Relaxed structures: Cd0.25Zn0.75O/ZnO on ZnO(0001)

Each layer is strained to the substrate's lattice, and an alloy is one quasirandom cell.

A superlattice of the two layers (Cd7O48Zn41), relaxed in r2SCAN:
96
Lattice="6.456 0 0 -3.228 5.5911 0 0 0 32.1933" pbc="T T T"
O 0.047 1.802 0.624
O 1.718 4.727 0.642
O -1.661 4.755 0.616
O 3.241 1.868 0.722
Zn 4.892 0.962 1.311
Zn 3.27 3.755 1.289
Zn 1.618 0.949 1.387
Cd 0.008 3.756 1.541
O 3.424 3.823 3.23
O 5.025 1.033 3.254
O 1.554 0.902 3.374
O -0.021 3.714 3.705
Zn 0.054 1.85 4.203
Cd 3.293 1.901 4.172
Zn -1.601 4.716 4.192
Cd 1.784 4.732 4.273
O -0.008 1.85 6.202
O -1.652 4.666 6.177
O 3.236 1.893 6.342
O 1.644 4.671 6.426
Zn -0.029 3.733 6.84
Zn 1.611 0.926 6.877
Zn 4.846 0.964 6.971
Zn 3.264 3.735 7.016
O 1.717 0.895 8.82
O -0.022 3.869 8.804
O 4.742 0.919 8.908
O 3.229 3.724 8.98
Zn 1.595 4.677 9.545
Zn 3.205 1.86 9.632
Zn -1.613 4.692 9.564
Cd 0.03 1.909 9.684
O 1.681 4.724 11.517
O -1.694 4.756 11.513
O 3.202 1.857 11.63
O 0.016 1.806 11.817
Zn 3.232 3.753 12.194
Zn 4.819 0.93 12.291
Zn 1.626 0.915 12.385
Cd -0.021 3.831 12.524
O 4.941 0.956 14.24
O 3.39 3.782 14.153
O 1.54 0.844 14.362
O -0.065 3.663 14.677
Zn 0.002 1.787 15.122
Cd 3.251 1.883 15.168
Zn -1.644 4.659 15.169
Cd 1.752 4.657 15.248
O -0.042 1.795 17.128
O -1.677 4.624 17.152
O 3.197 1.832 17.339
O 1.589 4.623 17.4
Zn -0.069 3.659 17.818
Zn 1.554 0.883 17.865
Zn 4.832 0.917 17.935
Zn 3.226 3.696 17.955
O 1.571 0.895 19.828
O -0.05 3.684 19.799
O 4.815 0.911 19.885
O 3.206 3.7 19.899
Zn -0.024 1.843 20.502
Zn 3.181 1.826 20.494
Zn -1.629 4.632 20.504
Zn 1.558 4.62 20.468
O 1.579 4.634 22.434
O -0.021 1.846 22.457
O 3.196 1.838 22.453
O -1.634 4.64 22.459
Zn 1.587 0.91 23.107
Zn 4.817 0.906 23.079
Zn -0.023 3.707 23.108
Zn 3.197 3.708 23.077
O 4.83 0.914 25.04
O 3.213 3.714 25.039
O 1.598 0.917 25.062
O -0.013 3.714 25.064
Zn -0.018 1.848 25.698
Zn 3.219 1.85 25.682
Zn -1.632 4.642 25.697
Zn 1.605 4.646 25.697
O 3.237 1.869 27.638
O 0.002 1.868 27.656
O -1.611 4.66 27.656
O 1.624 4.665 27.656
Zn 1.626 0.94 28.281
Zn 4.843 0.94 28.298
Zn 0.008 3.733 28.293
Zn 3.234 3.723 28.299
O 1.645 0.955 30.234
O 4.85 0.953 30.256
O 0.02 3.745 30.254
O 3.246 3.725 30.258
Zn 0.027 1.874 30.876
Zn 3.24 1.87 30.934
Zn -1.597 4.685 30.87
Zn 1.636 4.676 30.887
